Relaxed structures: ZrN on CdTe(110)

The contact is strained to fit the semiconductor's face, in one or more orientations, and the learned potential PET-MAD chose the terminations. DFT then relaxed each cell, with the semiconductor's middle held.

A periodic cell with two interfaces (Cd17N32Te21Zr33), relaxed in r2SCAN:
103
Lattice="4.6391 6.5606 0 -4.6391 6.5606 0 -2.3065 0.7584 36.0404" pbc="T T T"
Cd 0 0 0
Cd 0 6.561 0
Te -2.32 8.201 0
Te 2.32 8.201 0
Cd -2.32 3.28 2.32
Te 0 4.92 2.32
Cd -2.32 9.841 2.32
Te 0 11.481 2.32
Cd -4.639 6.561 4.639
Cd 0 6.561 4.639
Te -2.319 8.201 4.639
Te 2.319 8.201 4.639
Cd -2.31 10.039 6.706
Cd -2.328 3.473 6.823
Te 0.048 5.029 7.027
Te -0.04 11.61 6.995
Te 2.047 8.799 9.645
Te -1.979 9.268 9.724
Te -2.345 5.812 9.877
Cd 0.753 5.87 9.922
Cd -0.727 12.192 9.952
Zr 0.021 2.474 10.793
Zr -2.414 4.118 12.222
Zr 2.248 7.381 12.212
Zr -2.237 10.721 12.227
N -0.037 3.994 12.251
Zr -2.197 7.432 12.254
N -4.583 7.55 12.272
N -0.011 7.4 12.425
N 0.042 10.71 12.421
Zr 0.008 5.692 13.718
Zr -4.623 5.855 13.717
N -2.332 2.471 13.796
N -2.307 5.77 13.785
N 2.332 5.78 13.784
N -2.28 9.077 13.807
Zr 0.016 9.058 13.787
Zr 0.011 2.495 13.905
Zr -2.326 4.121 15.422
N 0.014 4.168 15.444
N -4.631 7.38 15.44
Zr -2.289 7.43 15.431
N 0.012 7.404 15.445
Zr 2.313 7.411 15.423
Zr -2.289 10.701 15.422
N 0.012 10.707 15.446
N -2.321 2.501 17.018
N -2.307 5.772 17.014
N 2.331 5.775 17.024
N -2.294 9.054 17.017
Zr 0.012 2.494 17.058
Zr -4.627 5.797 17.054
Zr 0.011 5.756 17.055
Zr 0.013 9.052 17.078
Zr -2.312 4.131 18.642
Zr -2.304 7.42 18.641
N 0.01 7.401 18.649
Zr 2.326 7.425 18.623
Zr -2.302 10.685 18.623
N 0.014 10.709 18.647
N 0.014 4.149 18.677
N -4.629 7.4 18.676
Zr 0.011 2.493 20.216
N -2.305 5.773 20.25
N 2.33 5.774 20.213
Zr 0.013 9.055 20.225
N -2.307 2.498 20.255
Zr -4.627 5.769 20.255
Zr 0.012 5.784 20.252
N -2.308 9.056 20.255
N 0.013 4.143 21.933
N -4.628 7.407 21.936
Zr -2.312 7.403 21.95
N 0.015 7.411 21.937
Zr 2.337 7.436 21.909
Zr -2.312 10.674 21.912
N 0.01 10.7 21.936
Zr -2.303 4.15 21.955
N -2.327 2.503 23.239
N -2.312 9.047 23.242
N -2.304 12.335 23.234
N -2.29 5.778 23.312
Zr -4.735 5.778 23.543
Zr 0.092 5.777 23.542
Zr -4.613 9.053 23.498
Zr 0.027 9.056 23.501
Cd -2.31 5.888 25.842
Te 0.095 4.094 25.933
Te -4.77 7.453 25.927
Te 0.148 7.456 25.932
Te -0.063 10.648 25.938
Te -2.307 5.798 29.012
Te -2.307 12.489 28.975
Cd 0.075 4.437 29.485
Cd -0.05 10.998 29.485
Cd -2.307 7.319 31.401
Cd 2.333 7.319 31.401
Te -4.626 8.959 31.401
Te 0.013 8.959 31.401
Cd 0.013 4.039 33.721
Te -2.307 5.679 33.721
Cd 0.013 10.599 33.721
Te -2.307 12.24 33.721

A periodic cell with two interfaces (Cd20N34Te24Zr36), relaxed in r2SCAN:
114
Lattice="0 6.5606 0 -9.2781 0 0 0.7769 0.2105 40.0978" pbc="T T T"
Cd -4.639 0 0
Cd 0 0 0
Te -6.959 1.64 0
Te -2.32 1.64 0
Cd -6.959 3.28 2.32
Cd -2.32 3.28 2.32
Te -4.639 4.92 2.32
Te 0 4.92 2.32
Te -6.959 1.64 4.639
Te -2.32 1.64 4.639
Cd -4.639 6.561 4.639
Cd 0 6.561 4.639
Cd -6.935 3.369 6.881
Cd -2.341 3.37 6.88
Te 0.001 4.964 7.014
Te -4.638 5.011 7.06
Te -6.954 1.619 9.103
Te -2.319 1.62 9.103
Cd 0.003 6.57 9.454
Cd -4.637 6.571 9.593
Cd -7.022 3.454 11.269
Cd -2.25 3.458 11.268
Te -4.637 4.825 11.944
Te 0.004 4.999 11.887
Te -6.684 1.198 12.905
Te -2.594 1.197 12.896
Zr -4.641 1.541 15.125
Zr -1.555 1.577 15.443
Zr -7.73 1.578 15.457
Zr -4.641 4.832 15.533
N -6.16 3.231 15.624
N -3.127 3.225 15.62
N -0.004 3.209 15.555
Zr -7.746 4.862 15.551
Zr -1.536 4.862 15.554
N -0.004 6.499 15.6
N -6.144 6.449 15.683
N -3.143 6.455 15.679
N -7.731 4.847 17.737
N -1.554 4.846 17.737
N -7.731 1.566 17.789
N -4.642 1.566 17.809
N -1.55 1.567 17.785
N -4.642 4.84 17.782
Zr -6.175 3.186 17.866
Zr -3.109 3.186 17.859
Zr -0.001 3.196 17.878
Zr -6.172 6.503 17.867
Zr -3.112 6.503 17.86
Zr -0.002 6.501 17.876
Zr -7.727 1.564 20.148
Zr -1.551 1.565 20.15
Zr -7.733 4.844 20.103
Zr -4.639 4.841 20.121
Zr -1.544 4.844 20.102
Zr -4.645 1.563 20.176
N -6.183 3.208 20.221
N -3.098 3.192 20.211
N 0.001 3.195 20.212
N -6.184 6.479 20.223
N -3.099 6.496 20.212
N 0.002 6.494 20.209
N -1.546 1.562 22.444
N -1.544 4.843 22.43
N -7.733 1.563 22.473
N -4.636 1.564 22.488
Zr -6.185 3.204 22.512
Zr -3.092 3.214 22.491
Zr 0 3.214 22.484
N -7.731 4.843 22.482
N -4.64 4.842 22.486
Zr -6.185 6.479 22.514
Zr -3.093 6.472 22.49
Zr 0.001 6.471 22.482
Zr -1.547 1.568 24.732
Zr -7.71 1.568 24.81
Zr -4.659 1.568 24.812
N -6.187 3.181 24.844
N -3.094 3.192 24.805
N 0.005 3.191 24.802
Zr -7.704 4.835 24.805
Zr -4.663 4.835 24.808
Zr -1.547 4.839 24.78
N -6.187 6.501 24.836
N -3.092 6.493 24.79
N 0.003 6.494 24.785
N -1.546 1.556 26.996
Zr -3.06 6.507 27.022
Zr -0.03 6.506 27.018
N -7.734 1.565 27.086
N -4.638 1.564 27.094
Zr -3.052 3.187 27.055
Zr -0.039 3.187 27.051
N -1.547 4.849 27.056
Zr -6.184 3.112 27.236
Zr -6.185 6.55 27.173
Te -7.997 4.889 29.045
Te -4.376 4.889 29.047
Te -6.185 1.861 30.639
Te -1.546 1.917 30.577
Cd -8.52 0.398 31.196
Cd -3.85 0.398 31.196
Cd -1.545 3.367 33.046
Cd -6.184 3.419 33.051
Te -8.522 5.045 33.221
Te -3.846 5.045 33.221
Cd -8.501 0.211 35.459
Cd -3.862 0.211 35.459
Te -6.182 1.851 35.459
Te -1.543 1.851 35.459
Cd -6.182 3.491 37.778
Cd -1.543 3.491 37.778
Te -8.501 5.131 37.778
Te -3.862 5.131 37.778

A periodic cell with two interfaces (Cd32N48Te35Zr49), relaxed in r2SCAN:
164
Lattice="4.6391 6.5606 0 -9.2781 6.5606 0 0.4029 -3.1589 40.284" pbc="T T T"
Cd 0 0 0
Te -2.32 1.64 0
Cd -4.639 6.561 0
Cd 0 6.561 0
Te -6.959 8.201 0
Te -2.32 8.201 0
Cd -2.32 3.28 2.32
Cd 2.32 3.28 2.32
Te -4.639 4.921 2.32
Te 0 4.92 2.32
Cd -2.319 9.841 2.32
Te -4.639 11.481 2.32
Cd 0 0 4.639
Te -2.32 1.64 4.639
Cd -4.639 6.561 4.639
Cd 0 6.561 4.639
Te -6.959 8.201 4.639
Te -2.32 8.201 4.639
Cd -2.263 3.703 6.515
Cd -2.346 10.156 6.709
Cd 2.318 3.473 6.754
Te 0.066 5.047 7
Te -4.702 11.635 6.965
Te -4.629 5.08 7.062
Te -5.87 8.888 9.849
Te 0.078 1.848 9.909
Te 1.626 6.976 9.884
Te -2.582 10.413 9.921
Cd 4.289 5.562 10.007
Cd -4.786 6.005 10.017
Te -1.774 6.117 9.968
Zr -1.46 1.227 12.307
Zr 1.689 2.14 12.295
Zr 0.135 6.563 12.259
Zr -4.469 9.694 12.267
Zr -6.025 4.333 12.389
Zr -2.903 5.377 12.38
N 4.038 5.384 12.489
N -2.177 3.25 12.596
N 0.925 4.353 12.572
N -6.828 6.541 12.588
N -3.745 7.7 12.613
N -0.627 8.729 12.61
Zr 2.48 4.894 13.837
Zr -8.383 5.973 13.848
N 0.145 1.612 13.891
Zr -3.742 2.707 13.922
Zr -0.59 3.829 13.924
N -1.413 5.992 13.906
Zr -5.271 7.062 13.895
N 1.693 7.091 13.881
Zr -2.175 8.165 13.914
N -6.035 9.267 13.896
N -2.94 10.364 13.909
N -4.493 4.883 13.966
Zr -1.395 1.056 15.591
Zr 1.686 2.173 15.56
N -2.17 3.236 15.615
N 0.939 4.347 15.587
Zr -6.028 4.353 15.606
Zr -2.956 5.428 15.589
N 4.012 5.451 15.553
N -6.817 6.549 15.613
Zr 0.153 6.517 15.568
N -3.722 7.625 15.615
N -0.628 8.713 15.626
Zr -4.494 9.838 15.58
N 0.155 1.617 17.17
Zr -3.716 2.724 17.204
Zr -0.607 3.814 17.211
N -4.489 4.903 17.19
Zr 2.465 4.881 17.182
Zr -8.375 5.974 17.196
N -1.39 6 17.189
Zr -5.258 7.083 17.204
N 1.698 7.083 17.17
Zr -2.175 8.176 17.217
N -6.055 9.25 17.18
N -2.958 10.357 17.183
Zr -1.392 1.056 18.806
Zr 1.675 2.153 18.806
N -2.162 3.261 18.797
N 0.927 4.347 18.819
Zr -6.052 4.351 18.766
Zr -2.95 5.439 18.768
N 4.017 5.433 18.814
N -6.829 6.533 18.811
Zr 0.181 6.537 18.805
N -3.734 7.63 18.799
N -0.61 8.724 18.793
Zr -4.494 9.827 18.776
N 0.189 1.616 20.405
Zr -3.705 2.723 20.407
N 3.222 2.696 20.41
Zr -0.628 3.82 20.441
N -4.501 4.898 20.353
Zr 2.469 4.867 20.422
N -1.382 5.994 20.373
Zr -5.269 7.097 20.41
N 1.677 7.069 20.402
Zr -2.174 8.166 20.396
N -2.95 10.361 20.372
Zr 0.897 -0.594 20.473
Zr -1.396 1.073 21.956
N -2.176 3.3 22.03
Zr -2.94 5.488 22.034
N -5.256 2.175 22.051
Zr -6.054 4.339 22.063
N 0.944 4.358 22.073
N 4.004 5.394 22.064
N -6.823 6.517 22.085
Zr 0.253 6.581 22.141
N -3.737 7.623 22.077
Zr -4.518 9.765 22.087
Zr 1.598 2.116 22.181
N -7.6 3.779 23.412
N -4.499 4.934 23.361
N -1.384 6.058 23.414
N 3.222 2.653 23.456
Zr -3.703 2.851 23.527
Zr -2.15 8.14 23.515
N -2.837 0.57 23.647
Zr -0.684 3.951 23.565
Zr 2.52 4.786 23.616
Zr -5.299 7.023 23.594
Zr 0.956 -0.75 23.705
N 0.036 1.535 23.663
Zr -1.428 1.107 25.056
Cd -5.568 2.957 25.961
Te -2.368 3.65 26.014
Cd 0.939 3.735 26.084
Te -6.359 5.94 26.068
Cd -3.671 8.067 26.053
Te 3.823 5.111 26.273
Te 0.461 2.077 28.543
Cd -1.786 0.292 28.6
Te -4.339 1.657 28.552
Cd -6.618 6.885 28.728
Te -4.207 8.386 28.846
Cd -1.953 6.882 29.412
Cd -4.335 3.24 30.901
Te -6.51 5.095 30.94
Te 2.752 5.188 30.927
Cd 0.511 3.44 31.018
Cd -4.222 10.126 31.098
Te -1.969 4.825 31.2
Cd -1.907 0.157 33.344
Te -4.268 1.744 33.322
Te 0.448 1.767 33.308
Cd -6.524 6.661 33.32
Te -4.239 8.356 33.315
Cd -1.949 6.683 33.369
Cd -4.236 3.402 35.645
Cd 0.403 3.402 35.645
Te -6.556 5.042 35.645
Te -1.917 5.042 35.645
Te 2.722 5.042 35.645
Cd -4.236 9.962 35.645
Cd -1.917 0.121 37.964
Te -4.236 1.762 37.964
Te 0.403 1.762 37.964
Cd -6.556 6.682 37.964
Cd -1.917 6.682 37.964
Te -4.236 8.322 37.964
